Relaxed structures from a DFT study of the reaction Si2H6(g) → SiH3* + SiH3* (dissociative adsorption; the two halves go to the two atoms of one dimer) at whichever two nearby dimer atoms give the lowest path (bare Si and bare Si) on clean Si(001)-2×1, strained by +1.5% in its plane

They can include metastable forms and reference structures, such as a clean host or a free molecule. Learned potentials proposed many of the starting structures, and made any amorphous part.

A slab (H38Si114), relaxed in r2SCAN+rVV10 with the first 64 atoms held:
152
Lattice="15.6054 0 0 0 15.6054 0 0 0 27.5" pbc="T T F"
H 1.951 0.807 6
H 5.852 0.807 6
H 9.753 0.807 6
H 13.655 0.807 6
H 1.951 3.094 6
H 5.852 3.094 6
H 9.753 3.094 6
H 13.655 3.094 6
H 1.951 4.708 6
H 5.852 4.708 6
H 9.753 4.708 6
H 13.655 4.708 6
H 1.951 6.996 6
H 5.852 6.996 6
H 9.753 6.996 6
H 13.655 6.996 6
H 1.951 8.61 6
H 5.852 8.61 6
H 9.753 8.61 6
H 13.655 8.61 6
H 1.951 10.897 6
H 5.852 10.897 6
H 9.753 10.897 6
H 13.655 10.897 6
H 1.951 12.511 6
H 5.852 12.511 6
H 9.753 12.511 6
H 13.655 12.511 6
H 1.951 14.798 6
H 5.852 14.798 6
H 9.753 14.798 6
H 13.655 14.798 6
Si 1.951 1.951 6.955
Si 5.852 1.951 6.955
Si 9.753 1.951 6.955
Si 13.655 1.951 6.955
Si 1.951 5.852 6.955
Si 5.852 5.852 6.955
Si 9.753 5.852 6.955
Si 13.655 5.852 6.955
Si 1.951 9.753 6.955
Si 5.852 9.753 6.955
Si 9.753 9.753 6.955
Si 13.655 9.753 6.955
Si 1.951 13.655 6.955
Si 5.852 13.655 6.955
Si 9.753 13.655 6.955
Si 13.655 13.655 6.955
Si 0 1.951 8.3
Si 3.901 1.951 8.3
Si 7.803 1.951 8.3
Si 11.704 1.951 8.3
Si 0 5.852 8.3
Si 3.901 5.852 8.3
Si 7.803 5.852 8.3
Si 11.704 5.852 8.3
Si 0 9.753 8.3
Si 3.901 9.753 8.3
Si 7.803 9.753 8.3
Si 11.704 9.753 8.3
Si 0 13.655 8.3
Si 3.901 13.655 8.3
Si 7.803 13.655 8.3
Si 11.704 13.655 8.3
Si 3.968 0 9.638
Si 7.79 0 9.645
Si 11.765 -0.001 9.641
Si 15.59 0 9.645
Si 3.917 3.901 9.645
Si 7.742 3.901 9.641
Si 11.719 3.901 9.644
Si 15.54 3.901 9.64
Si 3.965 7.803 9.64
Si 7.786 7.802 9.643
Si 11.763 7.804 9.641
Si 15.588 7.804 9.646
Si 3.919 11.703 9.642
Si 7.738 11.705 9.637
Si 11.716 11.704 9.643
Si 15.54 11.704 9.637
Si 1.988 0 10.876
Si 1.916 3.901 10.88
Si 9.723 3.9 10.884
Si 1.984 7.805 10.881
Si 9.781 7.804 10.882
Si 1.917 11.702 10.873
Si 9.716 11.704 10.878
Si 9.786 15.601 10.887
Si 5.882 -0.001 11.089
Si 13.681 0 11.09
Si 5.825 3.902 11.091
Si 13.625 3.901 11.091
Si 5.88 7.804 11.09
Si 13.679 7.805 11.091
Si 5.825 11.703 11.088
Si 13.627 11.704 11.085
Si 1.951 1.949 12.188
Si 9.755 1.95 12.191
Si 1.95 5.853 12.188
Si 9.756 5.852 12.188
Si 1.95 9.757 12.188
Si 9.745 9.752 12.181
Si 1.958 13.651 12.177
Si 9.753 13.651 12.189
Si 13.653 1.95 12.489
Si 5.855 1.95 12.488
Si 5.856 5.854 12.489
Si 13.652 5.853 12.489
Si 5.863 9.754 12.487
Si 13.647 9.759 12.487
Si 5.864 13.654 12.485
Si 13.653 13.652 12.485
Si 3.785 1.847 13.715
Si 11.588 1.844 13.722
Si 7.923 2.048 13.716
Si 0.116 2.053 13.716
Si 0.116 5.748 13.715
Si 7.926 5.755 13.715
Si 3.785 5.957 13.714
Si 11.586 5.962 13.72
Si 3.791 9.654 13.711
Si 11.562 9.668 13.686
Si 0.112 9.86 13.715
Si 7.925 9.876 13.725
Si 0.125 13.55 13.699
Si 7.925 13.53 13.725
Si 11.575 13.737 13.698
Si 3.793 13.76 13.707
Si 2.903 3.902 14.439
Si 10.708 3.902 14.441
Si 0.992 7.805 14.439
Si 8.802 7.82 14.428
Si 2.919 11.708 14.437
Si 1.001 15.603 14.432
Si 8.792 15.588 14.427
Si 10.76 11.701 14.596
Si 0.675 3.901 15.132
Si 8.483 3.902 15.123
Si 3.221 7.808 15.124
Si 11.029 7.825 15.116
Si 0.684 11.711 15.126
Si 3.228 15.602 15.129
Si 11.019 15.586 15.11
Si 8.43 11.704 15.21
H 13.44 10.552 16.102
H 14.035 14.243 16.187
H 11.358 11.777 16.278
Si 12.707 11.47 17
Si 13.715 13.535 17.45
H 12.239 10.75 18.21
H 14.952 13.271 18.224
H 12.768 14.335 18.263

A slab (H38Si114), relaxed in r2SCAN+rVV10 with the first 64 atoms held:
152
Lattice="15.6054 0 0 0 15.6054 0 0 0 27.5" pbc="T T F"
H 1.951 0.807 6
H 5.852 0.807 6
H 9.753 0.807 6
H 13.655 0.807 6
H 1.951 3.094 6
H 5.852 3.094 6
H 9.753 3.094 6
H 13.655 3.094 6
H 1.951 4.708 6
H 5.852 4.708 6
H 9.753 4.708 6
H 13.655 4.708 6
H 1.951 6.996 6
H 5.852 6.996 6
H 9.753 6.996 6
H 13.655 6.996 6
H 1.951 8.61 6
H 5.852 8.61 6
H 9.753 8.61 6
H 13.655 8.61 6
H 1.951 10.897 6
H 5.852 10.897 6
H 9.753 10.897 6
H 13.655 10.897 6
H 1.951 12.511 6
H 5.852 12.511 6
H 9.753 12.511 6
H 13.655 12.511 6
H 1.951 14.798 6
H 5.852 14.798 6
H 9.753 14.798 6
H 13.655 14.798 6
Si 1.951 1.951 6.955
Si 5.852 1.951 6.955
Si 9.753 1.951 6.955
Si 13.655 1.951 6.955
Si 1.951 5.852 6.955
Si 5.852 5.852 6.955
Si 9.753 5.852 6.955
Si 13.655 5.852 6.955
Si 1.951 9.753 6.955
Si 5.852 9.753 6.955
Si 9.753 9.753 6.955
Si 13.655 9.753 6.955
Si 1.951 13.655 6.955
Si 5.852 13.655 6.955
Si 9.753 13.655 6.955
Si 13.655 13.655 6.955
Si 0 1.951 8.3
Si 3.901 1.951 8.3
Si 7.803 1.951 8.3
Si 11.704 1.951 8.3
Si 0 5.852 8.3
Si 3.901 5.852 8.3
Si 7.803 5.852 8.3
Si 11.704 5.852 8.3
Si 0 9.753 8.3
Si 3.901 9.753 8.3
Si 7.803 9.753 8.3
Si 11.704 9.753 8.3
Si 0 13.655 8.3
Si 3.901 13.655 8.3
Si 7.803 13.655 8.3
Si 11.704 13.655 8.3
Si 3.964 0 9.638
Si 7.787 0 9.643
Si 11.764 0 9.64
Si 15.588 0 9.644
Si 3.916 3.901 9.645
Si 7.742 3.902 9.641
Si 11.718 3.901 9.645
Si 15.54 3.902 9.64
Si 3.965 7.803 9.637
Si 7.79 7.803 9.644
Si 11.77 7.802 9.637
Si 15.589 7.803 9.645
Si 3.917 11.704 9.644
Si 7.743 11.703 9.641
Si 11.721 11.705 9.643
Si 15.541 11.703 9.64
Si 1.984 0 10.879
Si 9.783 0 10.882
Si 1.915 3.902 10.88
Si 9.722 3.904 10.885
Si 1.986 7.803 10.878
Si 9.792 7.803 10.878
Si 1.917 11.703 10.88
Si 9.726 11.703 10.881
Si 5.878 0.001 11.087
Si 13.68 0 11.09
Si 5.824 3.901 11.088
Si 13.625 3.903 11.091
Si 5.878 7.803 11.084
Si 13.682 7.803 11.089
Si 5.826 11.703 11.089
Si 13.627 11.701 11.091
Si 9.75 1.95 12.19
Si 1.948 1.95 12.187
Si 1.949 5.854 12.187
Si 9.757 5.854 12.187
Si 1.952 9.752 12.189
Si 9.762 9.756 12.182
Si 1.949 13.655 12.185
Si 9.75 13.654 12.188
Si 5.851 1.951 12.486
Si 13.65 1.951 12.487
Si 5.851 5.855 12.482
Si 13.644 5.854 12.489
Si 5.855 9.75 12.484
Si 13.646 9.751 12.49
Si 5.85 13.655 12.484
Si 13.651 13.654 12.487
Si 3.784 1.848 13.714
Si 11.582 1.856 13.715
Si 0.112 2.05 13.714
Si 7.914 2.054 13.717
Si 0.111 5.753 13.712
Si 7.928 5.764 13.686
Si 3.785 5.955 13.713
Si 11.581 5.974 13.727
Si 3.789 9.649 13.715
Si 11.583 9.631 13.73
Si 7.939 9.839 13.679
Si 0.113 9.851 13.712
Si 0.114 13.553 13.713
Si 7.913 13.552 13.712
Si 11.583 13.749 13.713
Si 3.784 13.757 13.712
Si 0.997 0 14.441
Si 8.792 0 14.443
Si 2.906 3.902 14.441
Si 10.708 3.918 14.431
Si 0.995 7.801 14.444
Si 2.908 11.703 14.438
Si 10.708 11.688 14.428
Si 8.735 7.801 14.587
Si 3.226 0 15.127
Si 11.02 -0.001 15.114
Si 0.676 3.903 15.118
Si 8.478 3.92 15.099
Si 3.228 7.801 15.131
Si 0.678 11.702 15.118
Si 8.473 11.69 15.102
Si 11.06 7.8 15.204
H 8.002 7.641 16.19
H 6.228 9.282 16.366
Si 7.201 8.533 17.191
H 10 9.977 17.622
H 6.508 7.474 17.966
Si 8.774 9.762 18.419
H 8.158 11.048 18.822
H 9.094 8.955 19.624

A slab (H38Si114), relaxed in r2SCAN+rVV10 with the first 64 atoms held:
152
Lattice="15.6054 0 0 0 15.6054 0 0 0 27.5" pbc="T T F"
H 1.951 0.807 6
H 5.852 0.807 6
H 9.753 0.807 6
H 13.655 0.807 6
H 1.951 3.094 6
H 5.852 3.094 6
H 9.753 3.094 6
H 13.655 3.094 6
H 1.951 4.708 6
H 5.852 4.708 6
H 9.753 4.708 6
H 13.655 4.708 6
H 1.951 6.996 6
H 5.852 6.996 6
H 9.753 6.996 6
H 13.655 6.996 6
H 1.951 8.61 6
H 5.852 8.61 6
H 9.753 8.61 6
H 13.655 8.61 6
H 1.951 10.897 6
H 5.852 10.897 6
H 9.753 10.897 6
H 13.655 10.897 6
H 1.951 12.511 6
H 5.852 12.511 6
H 9.753 12.511 6
H 13.655 12.511 6
H 1.951 14.798 6
H 5.852 14.798 6
H 9.753 14.798 6
H 13.655 14.798 6
Si 1.951 1.951 6.955
Si 5.852 1.951 6.955
Si 9.753 1.951 6.955
Si 13.655 1.951 6.955
Si 1.951 5.852 6.955
Si 5.852 5.852 6.955
Si 9.753 5.852 6.955
Si 13.655 5.852 6.955
Si 1.951 9.753 6.955
Si 5.852 9.753 6.955
Si 9.753 9.753 6.955
Si 13.655 9.753 6.955
Si 1.951 13.655 6.955
Si 5.852 13.655 6.955
Si 9.753 13.655 6.955
Si 13.655 13.655 6.955
Si 0 1.951 8.3
Si 3.901 1.951 8.3
Si 7.803 1.951 8.3
Si 11.704 1.951 8.3
Si 0 5.852 8.3
Si 3.901 5.852 8.3
Si 7.803 5.852 8.3
Si 11.704 5.852 8.3
Si 0 9.753 8.3
Si 3.901 9.753 8.3
Si 7.803 9.753 8.3
Si 11.704 9.753 8.3
Si 0 13.655 8.3
Si 3.901 13.655 8.3
Si 7.803 13.655 8.3
Si 11.704 13.655 8.3
Si 3.966 0 9.639
Si 7.787 0.001 9.644
Si 11.765 -0.001 9.64
Si 15.59 0 9.644
Si 3.918 3.901 9.644
Si 7.741 3.901 9.64
Si 11.72 3.901 9.643
Si 15.543 3.901 9.637
Si 3.966 7.804 9.64
Si 7.787 7.803 9.645
Si 11.764 7.804 9.641
Si 15.59 7.803 9.645
Si 3.917 11.704 9.645
Si 7.737 11.703 9.638
Si 11.716 11.703 9.645
Si 15.541 11.704 9.637
Si 1.986 0 10.88
Si 1.918 3.901 10.878
Si 9.722 3.9 10.881
Si 1.986 7.804 10.88
Si 9.783 7.806 10.885
Si 1.915 11.704 10.877
Si 9.715 11.7 10.881
Si 9.784 15.603 10.883
Si 5.88 0 11.089
Si 13.682 0 11.088
Si 5.826 3.902 11.09
Si 13.629 3.898 11.086
Si 5.88 7.807 11.091
Si 13.682 7.804 11.089
Si 5.824 11.704 11.09
Si 13.628 11.703 11.085
Si 9.756 1.95 12.189
Si 1.952 1.951 12.187
Si 1.953 5.852 12.185
Si 9.756 5.85 12.185
Si 1.95 9.755 12.188
Si 9.749 9.751 12.194
Si 1.951 13.653 12.186
Si 9.749 13.653 12.183
Si 13.655 1.95 12.486
Si 5.856 1.951 12.487
Si 13.66 5.849 12.48
Si 5.855 5.854 12.486
Si 5.86 9.756 12.491
Si 13.652 9.757 12.487
Si 5.857 13.655 12.486
Si 13.654 13.652 12.483
Si 3.787 1.849 13.714
Si 11.59 1.841 13.718
Si 0.118 2.054 13.714
Si 7.924 2.052 13.716
Si 0.119 5.748 13.712
Si 7.924 5.76 13.712
Si 11.596 5.949 13.704
Si 3.787 5.955 13.713
Si 3.787 9.655 13.714
Si 11.573 9.663 13.693
Si 0.114 9.858 13.715
Si 7.92 9.878 13.738
Si 7.922 13.544 13.717
Si 0.115 13.552 13.712
Si 11.574 13.746 13.683
Si 3.787 13.756 13.713
Si 0.998 -0.001 14.437
Si 2.905 3.902 14.44
Si 10.714 3.899 14.438
Si 0.997 7.804 14.437
Si 8.801 7.821 14.43
Si 2.904 11.706 14.446
Si 8.802 15.595 14.425
Si 10.773 11.707 14.593
Si 3.226 -0.001 15.126
Si 0.676 3.902 15.129
Si 8.487 3.907 15.12
Si 3.225 7.805 15.125
Si 11.038 7.801 15.105
Si 0.67 11.705 15.134
Si 11.03 15.585 15.113
Si 8.444 11.722 15.196
H 11.552 11.935 16.155
H 13.057 10.131 16.687
H 9.154 9.438 17.21
Si 11.993 10.96 17.294
Si 10.136 9.874 18.223
H 12.584 11.959 18.219
H 10.666 8.71 18.977
H 9.511 10.838 19.163

A slab (H38Si114), relaxed in r2SCAN+rVV10 with the first 64 atoms held:
152
Lattice="15.6054 0 0 0 15.6054 0 0 0 27.5" pbc="T T F"
H 1.951 0.807 6
H 5.852 0.807 6
H 9.753 0.807 6
H 13.655 0.807 6
H 1.951 3.094 6
H 5.852 3.094 6
H 9.753 3.094 6
H 13.655 3.094 6
H 1.951 4.708 6
H 5.852 4.708 6
H 9.753 4.708 6
H 13.655 4.708 6
H 1.951 6.996 6
H 5.852 6.996 6
H 9.753 6.996 6
H 13.655 6.996 6
H 1.951 8.61 6
H 5.852 8.61 6
H 9.753 8.61 6
H 13.655 8.61 6
H 1.951 10.897 6
H 5.852 10.897 6
H 9.753 10.897 6
H 13.655 10.897 6
H 1.951 12.511 6
H 5.852 12.511 6
H 9.753 12.511 6
H 13.655 12.511 6
H 1.951 14.798 6
H 5.852 14.798 6
H 9.753 14.798 6
H 13.655 14.798 6
Si 1.951 1.951 6.955
Si 5.852 1.951 6.955
Si 9.753 1.951 6.955
Si 13.655 1.951 6.955
Si 1.951 5.852 6.955
Si 5.852 5.852 6.955
Si 9.753 5.852 6.955
Si 13.655 5.852 6.955
Si 1.951 9.753 6.955
Si 5.852 9.753 6.955
Si 9.753 9.753 6.955
Si 13.655 9.753 6.955
Si 1.951 13.655 6.955
Si 5.852 13.655 6.955
Si 9.753 13.655 6.955
Si 13.655 13.655 6.955
Si 0 1.951 8.3
Si 3.901 1.951 8.3
Si 7.803 1.951 8.3
Si 11.704 1.951 8.3
Si 0 5.852 8.3
Si 3.901 5.852 8.3
Si 7.803 5.852 8.3
Si 11.704 5.852 8.3
Si 0 9.753 8.3
Si 3.901 9.753 8.3
Si 7.803 9.753 8.3
Si 11.704 9.753 8.3
Si 0 13.655 8.3
Si 3.901 13.655 8.3
Si 7.803 13.655 8.3
Si 11.704 13.655 8.3
Si 11.748 0.002 9.641
Si 15.563 0.002 9.64
Si 3.924 3.905 9.643
Si 7.774 3.905 9.643
Si 11.74 3.9 9.647
Si 15.557 3.899 9.643
Si 3.945 7.806 9.64
Si 7.762 7.807 9.636
Si 11.745 7.799 9.634
Si 15.581 7.799 9.642
Si 3.942 11.702 9.64
Si 7.758 11.701 9.641
Si 11.728 11.707 9.647
Si 15.575 11.709 9.645
Si 3.93 15.6 9.646
Si 7.775 15.6 9.643
Si 1.935 3.904 10.892
Si 9.755 3.909 10.902
Si 1.965 7.801 10.891
Si 9.754 7.809 10.865
Si 1.962 11.705 10.891
Si 9.735 11.7 10.895
Si 1.938 15.602 10.891
Si 9.765 15.599 10.888
Si 13.657 0.014 11.093
Si 5.849 3.913 11.068
Si 13.65 3.889 11.098
Si 5.856 7.821 11.088
Si 13.663 7.788 11.072
Si 5.85 11.691 11.091
Si 13.652 11.719 11.077
Si 5.855 15.586 11.077
Si 9.806 1.946 12.194
Si 1.899 1.95 12.187
Si 1.95 5.853 12.208
Si 9.777 5.872 12.179
Si 9.726 9.745 12.174
Si 2.005 9.753 12.189
Si 1.952 13.653 12.208
Si 9.755 13.652 12.205
Si 5.856 1.95 12.432
Si 13.646 9.752 12.434
Si 13.657 1.948 12.52
Si 13.647 5.849 12.484
Si 5.845 5.86 12.468
Si 5.85 9.756 12.516
Si 5.858 13.642 12.489
Si 13.654 13.664 12.483
Si 7.905 1.938 13.675
Si 11.58 1.934 13.739
Si 0.131 1.95 13.736
Si 3.804 1.951 13.664
Si 0.1 5.744 13.724
Si 11.573 5.823 13.698
Si 7.917 5.922 13.672
Si 3.798 5.966 13.726
Si 11.589 9.707 13.656
Si 0.095 9.752 13.664
Si 3.773 9.753 13.738
Si 7.945 9.799 13.707
Si 3.8 13.539 13.727
Si 7.917 13.533 13.735
Si 0.104 13.763 13.726
Si 11.597 13.76 13.724
Si 2.843 3.946 14.423
Si 8.888 3.928 14.414
Si 1.06 7.76 14.421
Si 1.059 11.744 14.426
Si 10.685 11.722 14.435
Si 8.871 15.549 14.433
Si 2.848 15.56 14.423
Si 8.555 7.841 14.905
Si 10.966 7.787 14.896
Si 11.089 3.897 15.006
Si 0.64 0.034 15.072
Si 11.077 0.025 15.094
Si 0.635 3.869 15.076
Si 3.269 7.839 15.081
Si 3.269 11.667 15.084
Si 8.468 11.668 15.101
H 13.358 7.826 16.94
H 6.219 7.825 17.025
Si 11.875 7.903 17.047
Si 7.702 7.725 17.079
H 8.079 6.421 17.685
H 11.51 9.198 17.679
H 11.391 6.788 17.898
H 8.24 8.826 17.918

A slab (H38Si114), relaxed in r2SCAN+rVV10 with the first 64 atoms held:
152
Lattice="15.6054 0 0 0 15.6054 0 0 0 27.5" pbc="T T F"
H 1.951 0.807 6
H 5.852 0.807 6
H 9.753 0.807 6
H 13.655 0.807 6
H 1.951 3.094 6
H 5.852 3.094 6
H 9.753 3.094 6
H 13.655 3.094 6
H 1.951 4.708 6
H 5.852 4.708 6
H 9.753 4.708 6
H 13.655 4.708 6
H 1.951 6.996 6
H 5.852 6.996 6
H 9.753 6.996 6
H 13.655 6.996 6
H 1.951 8.61 6
H 5.852 8.61 6
H 9.753 8.61 6
H 13.655 8.61 6
H 1.951 10.897 6
H 5.852 10.897 6
H 9.753 10.897 6
H 13.655 10.897 6
H 1.951 12.511 6
H 5.852 12.511 6
H 9.753 12.511 6
H 13.655 12.511 6
H 1.951 14.798 6
H 5.852 14.798 6
H 9.753 14.798 6
H 13.655 14.798 6
Si 1.951 1.951 6.955
Si 5.852 1.951 6.955
Si 9.753 1.951 6.955
Si 13.655 1.951 6.955
Si 1.951 5.852 6.955
Si 5.852 5.852 6.955
Si 9.753 5.852 6.955
Si 13.655 5.852 6.955
Si 1.951 9.753 6.955
Si 5.852 9.753 6.955
Si 9.753 9.753 6.955
Si 13.655 9.753 6.955
Si 1.951 13.655 6.955
Si 5.852 13.655 6.955
Si 9.753 13.655 6.955
Si 13.655 13.655 6.955
Si 0 1.951 8.3
Si 3.901 1.951 8.3
Si 7.803 1.951 8.3
Si 11.704 1.951 8.3
Si 0 5.852 8.3
Si 3.901 5.852 8.3
Si 7.803 5.852 8.3
Si 11.704 5.852 8.3
Si 0 9.753 8.3
Si 3.901 9.753 8.3
Si 7.803 9.753 8.3
Si 11.704 9.753 8.3
Si 0 13.655 8.3
Si 3.901 13.655 8.3
Si 7.803 13.655 8.3
Si 11.704 13.655 8.3
Si 3.964 0 9.638
Si 7.788 0 9.644
Si 11.768 0 9.639
Si 15.59 0 9.646
Si 3.919 3.901 9.646
Si 7.745 3.902 9.645
Si 11.718 3.9 9.645
Si 15.545 3.9 9.637
Si 3.963 7.803 9.638
Si 7.777 7.803 9.638
Si 11.762 7.803 9.636
Si 15.592 7.803 9.643
Si 3.919 11.704 9.645
Si 7.744 11.704 9.645
Si 11.718 11.706 9.645
Si 15.545 11.706 9.637
Si 1.985 0 10.88
Si 9.788 0 10.879
Si 1.918 3.901 10.879
Si 9.726 3.903 10.894
Si 1.985 7.803 10.881
Si 9.776 7.803 10.867
Si 1.918 11.704 10.88
Si 9.726 11.704 10.893
Si 5.878 0 11.088
Si 13.681 0 11.093
Si 5.826 3.904 11.094
Si 13.63 3.894 11.082
Si 5.873 7.803 11.089
Si 13.679 7.803 11.081
Si 5.826 11.701 11.094
Si 13.63 11.712 11.082
Si 9.755 1.945 12.194
Si 1.949 1.95 12.188
Si 1.949 5.851 12.188
Si 9.722 5.862 12.177
Si 9.723 9.746 12.174
Si 1.951 9.754 12.189
Si 1.949 13.654 12.187
Si 9.755 13.661 12.194
Si 5.846 1.949 12.487
Si 13.652 1.95 12.493
Si 13.666 5.847 12.471
Si 5.856 5.855 12.493
Si 5.856 9.75 12.493
Si 13.666 9.759 12.47
Si 5.846 13.657 12.487
Si 13.653 13.655 12.494
Si 3.78 1.847 13.718
Si 11.585 1.835 13.729
Si 7.914 2.043 13.715
Si 0.117 2.056 13.718
Si 0.118 5.743 13.716
Si 7.934 5.812 13.705
Si 11.583 5.893 13.664
Si 3.783 5.958 13.716
Si 3.784 9.648 13.717
Si 11.583 9.713 13.662
Si 7.936 9.795 13.703
Si 0.118 9.861 13.716
Si 0.119 13.549 13.716
Si 7.914 13.561 13.716
Si 3.779 13.76 13.718
Si 11.585 13.77 13.729
Si 0.999 0 14.441
Si 2.9 3.904 14.442
Si 10.67 3.874 14.432
Si 0.991 7.802 14.439
Si 2.901 11.703 14.442
Si 10.668 11.731 14.433
Si 8.804 -0.001 14.451
Si 8.491 7.805 14.884
Si 10.903 7.804 14.901
Si 3.224 0.001 15.14
Si 0.671 3.9 15.142
Si 8.455 3.921 15.077
Si 3.217 7.803 15.134
Si 0.672 11.705 15.14
Si 8.453 11.683 15.08
Si 11.033 0 15.155
H 13.368 7.759 16.855
Si 11.889 7.819 17.019
Si 7.702 7.829 17.088
H 6.224 7.998 17.074
H 11.535 9.066 17.745
H 8.042 6.553 17.767
H 11.444 6.643 17.81
H 8.316 8.954 17.838

A slab (H38Si114), relaxed in r2SCAN+rVV10 with the first 64 atoms held:
152
Lattice="15.6054 0 0 0 15.6054 0 0 0 27.5" pbc="T T F"
H 1.951 0.807 6
H 5.852 0.807 6
H 9.753 0.807 6
H 13.655 0.807 6
H 1.951 3.094 6
H 5.852 3.094 6
H 9.753 3.094 6
H 13.655 3.094 6
H 1.951 4.708 6
H 5.852 4.708 6
H 9.753 4.708 6
H 13.655 4.708 6
H 1.951 6.996 6
H 5.852 6.996 6
H 9.753 6.996 6
H 13.655 6.996 6
H 1.951 8.61 6
H 5.852 8.61 6
H 9.753 8.61 6
H 13.655 8.61 6
H 1.951 10.897 6
H 5.852 10.897 6
H 9.753 10.897 6
H 13.655 10.897 6
H 1.951 12.511 6
H 5.852 12.511 6
H 9.753 12.511 6
H 13.655 12.511 6
H 1.951 14.798 6
H 5.852 14.798 6
H 9.753 14.798 6
H 13.655 14.798 6
Si 1.951 1.951 6.955
Si 5.852 1.951 6.955
Si 9.753 1.951 6.955
Si 13.655 1.951 6.955
Si 1.951 5.852 6.955
Si 5.852 5.852 6.955
Si 9.753 5.852 6.955
Si 13.655 5.852 6.955
Si 1.951 9.753 6.955
Si 5.852 9.753 6.955
Si 9.753 9.753 6.955
Si 13.655 9.753 6.955
Si 1.951 13.655 6.955
Si 5.852 13.655 6.955
Si 9.753 13.655 6.955
Si 13.655 13.655 6.955
Si 0 1.951 8.3
Si 3.901 1.951 8.3
Si 7.803 1.951 8.3
Si 11.704 1.951 8.3
Si 0 5.852 8.3
Si 3.901 5.852 8.3
Si 7.803 5.852 8.3
Si 11.704 5.852 8.3
Si 0 9.753 8.3
Si 3.901 9.753 8.3
Si 7.803 9.753 8.3
Si 11.704 9.753 8.3
Si 0 13.655 8.3
Si 3.901 13.655 8.3
Si 7.803 13.655 8.3
Si 11.704 13.655 8.3
Si 3.959 0.003 9.635
Si 7.789 0.003 9.643
Si 11.757 0 9.647
Si 15.582 0 9.647
Si 3.917 3.901 9.647
Si 7.74 3.901 9.639
Si 11.718 3.901 9.644
Si 15.544 3.901 9.637
Si 3.959 7.801 9.635
Si 7.788 7.8 9.644
Si 11.756 7.803 9.648
Si 15.581 7.803 9.646
Si 3.917 11.704 9.643
Si 7.758 11.704 9.64
Si 11.736 11.703 9.635
Si 15.545 11.704 9.637
Si 1.981 0.002 10.877
Si 9.776 0.007 10.898
Si 1.916 3.902 10.882
Si 9.719 3.9 10.881
Si 1.98 7.801 10.875
Si 9.774 7.794 10.901
Si 1.918 11.705 10.88
Si 9.747 11.699 10.876
Si 5.875 0.011 11.077
Si 5.827 3.901 11.092
Si 13.63 3.901 11.084
Si 5.876 7.792 11.078
Si 13.674 7.81 11.099
Si 5.834 11.703 11.074
Si 13.638 11.703 11.089
Si 13.675 15.598 11.099
Si 1.952 1.949 12.188
Si 9.75 1.96 12.198
Si 9.748 5.84 12.199
Si 1.953 5.854 12.187
Si 1.95 9.751 12.183
Si 9.811 9.756 12.187
Si 9.818 13.647 12.176
Si 1.95 13.658 12.186
Si 5.856 1.951 12.492
Si 13.659 1.954 12.483
Si 13.66 5.848 12.482
Si 5.855 5.852 12.494
Si 5.835 9.749 12.46
Si 13.64 9.763 12.499
Si 13.641 13.646 12.497
Si 5.835 13.66 12.457
Si 7.925 13.657 13.63
Si 3.787 1.85 13.717
Si 11.595 1.867 13.713
Si 0.117 2.052 13.716
Si 7.918 2.071 13.731
Si 7.919 5.727 13.732
Si 0.12 5.75 13.715
Si 11.597 5.932 13.711
Si 3.786 5.959 13.716
Si 3.782 9.646 13.707
Si 7.916 9.749 13.651
Si 11.577 9.789 13.738
Si 0.115 9.858 13.707
Si 0.113 13.551 13.71
Si 11.578 13.621 13.733
Si 3.785 13.767 13.712
Si 8.857 0.046 14.414
Si 2.905 3.904 14.44
Si 0.999 7.806 14.439
Si 8.852 7.752 14.424
Si 2.911 11.708 14.424
Si 0.993 15.602 14.441
Si 10.698 3.9 14.45
Si 8.887 11.704 14.551
Si 11.06 7.834 15.024
Si 11.062 15.57 15.034
Si 3.227 0.004 15.134
Si 0.678 3.901 15.128
Si 3.231 7.806 15.136
Si 0.69 11.704 15.117
Si 11.163 11.707 15.107
Si 8.468 3.898 15.162
H 5.818 11.627 15.638
H 8.17 11.757 16.251
H 6.644 15.071 16.511
Si 6.722 11.92 16.779
Si 6.517 14.094 17.622
H 6.62 10.843 17.795
H 5.179 14.202 18.251
H 7.585 14.313 18.627
